Relaxed crystal structures

Tl2InTaTe4 (I-42m), relaxed in r2SCAN+rVV10:
{"group": "I-42m", "cell": {"a": 8.289, "c": 8.171}, "sites": [["Tl", "4c", 0, 0.5, 0], ["In", "2a", 0, 0, 0], ["Ta", "2b", 0, 0, 0.5], ["Te", "8i", 0.1773, 0.1773, 0.3071]]}

NaTlBa2Te4 (I-42m), relaxed in r2SCAN+rVV10:
{"group": "I-42m", "cell": {"a": 8.279, "c": 8.084}, "sites": [["Ba", "4c", 0, 0.5, 0], ["Na", "2a", 0, 0, 0], ["Tl", "2b", 0, 0, 0.5], ["Te", "8i", 0.1937, 0.1937, 0.276]]}

TlBa2AgTe4 (I-42m), relaxed in r2SCAN:
{"group": "I-42m", "cell": {"a": 8.312, "c": 7.871}, "sites": [["Ba", "4c", 0, 0.5, 0], ["Ag", "2a", 0, 0, 0], ["Tl", "2b", 0, 0, 0.5], ["Te", "8i", 0.1832, 0.1832, 0.2533]]}

KTlPb2Te4 (I-42m), relaxed in r2SCAN:
{"group": "I-42m", "cell": {"a": 7.962, "c": 8.646}, "sites": [["Pb", "4c", 0, 0.5, 0], ["K", "2a", 0, 0, 0], ["Tl", "2b", 0, 0, 0.5], ["Te", "8i", 0.2155, 0.2155, 0.3158]]}

NaBa2TlPo4 (I-42m), relaxed in r2SCAN+rVV10:
{"group": "I-42m", "cell": {"a": 8.448, "c": 8.274}, "sites": [["Ba", "4c", 0, 0.5, 0], ["Na", "2a", 0, 0, 0], ["Tl", "2b", 0, 0, 0.5], ["Po", "8i", 0.197, 0.197, 0.2748]]}

TlRa2AgTe4 (I-42m), relaxed in r2SCAN:
{"group": "I-42m", "cell": {"a": 8.463, "c": 7.998}, "sites": [["Ra", "4c", 0, 0.5, 0], ["Ag", "2a", 0, 0, 0], ["Tl", "2b", 0, 0, 0.5], ["Te", "8i", 0.1786, 0.1786, 0.2539]]}

NaTlBa2Te4 (I-42m), relaxed in r2SCAN:
{"group": "I-42m", "cell": {"a": 8.35, "c": 8.166}, "sites": [["Ba", "4c", 0, 0.5, 0], ["Na", "2a", 0, 0, 0], ["Tl", "2b", 0, 0, 0.5], ["Te", "8i", 0.1927, 0.1927, 0.2782]]}

TlPbSe2 (I-42m), relaxed in r2SCAN:
{"group": "I-42m", "cell": {"a": 7.537, "c": 8.023}, "sites": [["Pb", "4c", 0, 0.5, 0], ["Tl", "2a", 0, 0, 0], ["Tl", "2b", 0, 0, 0.5], ["Se", "8i", 0.2127, 0.2127, 0.3168]]}
